Relaxed structures: Im-3 IrP3(100) on Ibam SiS2(010)

1 cell of IrP3(100) on 2 of SiS2(010), with [010] along [101]; the film is strained by −1.6% and −2.6% in the plane and +1.3% along its normal. The learned potential PET-MAD placed the film on the substrate, for up to three pairs of terminations. DFT then relaxed up to 6 Å on each side of the interface, with the rest of the substrate held and the rest of the film rigid, and the same atoms of each slab alone.

The interface (24 Ir, 72 P, 32 S and 16 Si atoms), relaxed in r2SCAN+rVV10:
144
Lattice="5.5245 5.5796 0 -5.5245 5.5796 0 0 0 56" pbc="T T F"
S -2.764 7.226 6.849
S 2.76 7.226 6.849
S -0.003 3.941 6.853
S -0.003 9.521 6.853
Si -1.384 2.793 8.003
Si 1.379 2.792 8.003
Si -1.384 8.373 8.003
Si 1.379 8.372 8.003
S -0.002 1.631 9.139
S -2.765 3.947 9.145
S 2.759 3.947 9.145
S -0.002 7.21 9.139
S 0 4.412 11.713
S -2.762 6.747 11.713
S 2.762 6.747 11.713
S 0 9.992 11.713
Si -4.143 5.58 12.841
Si -1.381 5.58 12.841
Si 1.381 5.58 12.841
Si 4.143 5.58 12.841
S 0 1.167 13.97
S -2.762 4.412 13.97
S 2.762 4.412 13.97
S 0 6.747 13.97
S 0 3.957 16.46
S -2.762 7.202 16.46
S 2.762 7.202 16.46
S 0 9.537 16.46
Si -1.381 2.79 17.588
Si 1.381 2.79 17.588
Si -1.381 8.369 17.588
Si 1.381 8.369 17.588
S 0 1.623 18.716
S -2.762 3.957 18.716
S 2.762 3.957 18.716
S 0 7.202 18.716
S 0 4.411 21.217
S -2.749 6.758 21.198
S 2.766 6.762 21.213
S -0.008 9.995 21.202
Si -4.141 5.589 22.317
Si -1.381 5.586 22.343
Si 1.383 5.589 22.334
Si 4.148 5.591 22.343
S 0.016 1.164 23.47
S -2.772 4.438 23.474
S 2.759 4.431 23.478
S 0.007 6.752 23.474
P -0.605 3.588 26.096
P 3.395 7.622 26.097
P 3.411 3.576 26.671
P -0.62 7.635 26.671
P -4.831 4.889 26.869
P -3.427 6.321 26.872
Ir 1.347 2.857 27.504
Ir -1.328 5.558 27.508
Ir 4.119 5.653 27.508
Ir 1.443 8.354 27.503
P -0.581 2.017 28.442
P -2.153 3.615 28.442
P 0.641 4.835 28.421
P 2.15 6.375 28.42
P 2.561 2.778 29.504
P 4.196 4.431 29.502
P -1.405 6.779 29.504
P 0.23 8.432 29.503
P -0.563 1.996 30.663
P -2.172 3.633 30.663
P 0.628 4.822 30.719
P 2.161 6.388 30.718
Ir 1.396 2.813 31.563
Ir -1.368 5.604 31.564
Ir 4.156 5.603 31.562
Ir 1.395 8.395 31.562
P -3.363 6.386 32.435
P 0.625 10.402 32.437
P 3.353 3.635 32.482
P -0.564 7.574 32.484
P 0.224 2.845 33.592
P -1.315 4.42 33.594
P 4.106 6.789 33.593
P 2.565 8.365 33.593
P 3.352 3.639 34.702
P -0.565 7.574 34.703
P -3.361 6.386 34.753
P 0.627 10.402 34.752
Ir 1.395 2.816 35.623
Ir -1.368 5.603 35.623
Ir 4.156 5.604 35.625
Ir 1.396 8.393 35.624
P -0.564 1.994 36.545
P -2.171 3.635 36.543
P 0.625 4.823 36.498
P 2.162 6.386 36.496
P 2.565 2.786 37.654
P 4.21 4.42 37.654
P -1.419 6.789 37.654
P 0.224 8.424 37.653
P -0.565 1.995 38.764
P -2.172 3.639 38.763
P 0.627 4.823 38.813
P 2.164 6.386 38.814
Ir 1.396 2.813 39.685
Ir -1.368 5.604 39.685
Ir 4.156 5.603 39.684
Ir 1.395 8.395 39.684
P 3.353 3.635 40.604
P -3.363 6.386 40.557
P -0.564 7.574 40.606
P 0.625 10.402 40.559
P 0.224 2.845 41.713
P -1.315 4.42 41.715
P 4.106 6.789 41.715
P 2.565 8.365 41.714
P 3.352 3.639 42.823
P -0.565 7.574 42.825
P -3.361 6.386 42.875
P 0.627 10.402 42.873
Ir 1.395 2.816 43.744
Ir -1.368 5.603 43.745
Ir 4.156 5.604 43.746
Ir 1.396 8.393 43.746
P -0.562 1.997 44.649
P -2.173 3.635 44.649
P 0.629 4.823 44.584
P 2.161 6.388 44.583
P 2.558 2.771 45.797
P 4.2 4.43 45.797
P -1.416 6.781 45.794
P 0.225 8.44 45.795
P -0.59 2.022 46.857
P -2.148 3.61 46.858
P 0.642 4.837 46.879
P 2.145 6.373 46.877
Ir 1.349 2.849 47.768
Ir -1.337 5.565 47.763
Ir 4.121 5.647 47.763
Ir 1.436 8.363 47.764
P -3.425 6.329 48.352
P 0.682 10.463 48.363
P 3.408 3.573 48.576
P -0.625 7.64 48.567
P -0.584 3.613 49.201
P 3.36 7.597 49.201

The strained slab of Im-3 IrP3(100) alone (24 Ir and 72 P atoms), relaxed in r2SCAN+rVV10:
96
Lattice="5.5245 5.5796 0 -5.5245 5.5796 0 0 0 38.4" pbc="T T F"
P -0.609 3.577 7.641
P 3.402 7.633 7.641
P 3.413 3.572 8.203
P -0.62 7.638 8.203
P -4.83 4.889 8.412
P -3.426 6.32 8.414
Ir 1.348 2.854 9.051
Ir -1.326 5.556 9.051
Ir 4.119 5.653 9.051
Ir 1.445 8.356 9.051
P -0.58 2.015 9.991
P -2.151 3.615 9.991
P 0.643 4.834 9.965
P 2.151 6.375 9.965
P 2.563 2.778 11.048
P 4.196 4.43 11.046
P -1.403 6.779 11.047
P 0.231 8.432 11.047
P -0.561 1.997 12.21
P -2.17 3.633 12.21
P 0.63 4.822 12.263
P 2.163 6.388 12.262
Ir 1.397 2.814 13.109
Ir -1.367 5.605 13.11
Ir 4.158 5.604 13.108
Ir 1.397 8.396 13.108
P 3.355 3.636 14.028
P -3.361 6.387 13.981
P -0.562 7.575 14.03
P 0.627 10.403 13.983
P 0.226 2.845 15.138
P -1.313 4.421 15.14
P 4.108 6.789 15.139
P 2.567 8.366 15.139
P 3.354 3.639 16.248
P -0.564 7.575 16.249
P -3.359 6.387 16.299
P 0.629 10.403 16.298
Ir 1.397 2.816 17.169
Ir -1.366 5.604 17.169
Ir 4.158 5.605 17.171
Ir 1.397 8.394 17.17
P 0.627 4.824 18.044
P 2.163 6.387 18.042
P -0.562 1.995 18.091
P -2.17 3.636 18.089
P 2.567 2.786 19.2
P 4.211 4.421 19.2
P -1.417 6.789 19.2
P 0.226 8.425 19.198
P -0.564 1.995 20.31
P -2.171 3.64 20.308
P 0.629 4.824 20.359
P 2.165 6.387 20.36
Ir 1.397 2.814 21.231
Ir -1.367 5.605 21.231
Ir 4.158 5.604 21.23
Ir 1.397 8.396 21.23
P 3.355 3.636 22.15
P -3.361 6.387 22.103
P 0.627 10.403 22.105
P -0.562 7.575 22.152
P 0.226 2.845 23.259
P -1.313 4.421 23.261
P 4.108 6.789 23.261
P 2.567 8.366 23.26
P 3.354 3.639 24.369
P -3.359 6.387 24.421
P -0.564 7.575 24.37
P 0.629 10.403 24.419
Ir 1.397 2.816 25.29
Ir -1.366 5.604 25.291
Ir 4.158 5.605 25.292
Ir 1.397 8.394 25.292
P 0.63 4.824 26.13
P 2.163 6.388 26.129
P -0.56 1.998 26.195
P -2.171 3.636 26.195
P 2.559 2.772 27.343
P 4.202 4.431 27.343
P -1.414 6.781 27.34
P 0.227 8.441 27.341
P -0.588 2.023 28.403
P -2.146 3.611 28.404
P 0.643 4.838 28.424
P 2.147 6.374 28.423
Ir 1.35 2.849 29.314
Ir -1.335 5.565 29.309
Ir 4.122 5.647 29.309
Ir 1.438 8.364 29.31
P -3.424 6.33 29.898
P 0.684 10.464 29.909
P 3.41 3.574 30.122
P -0.623 7.641 30.113
P -0.582 3.614 30.747
P 3.361 7.598 30.747
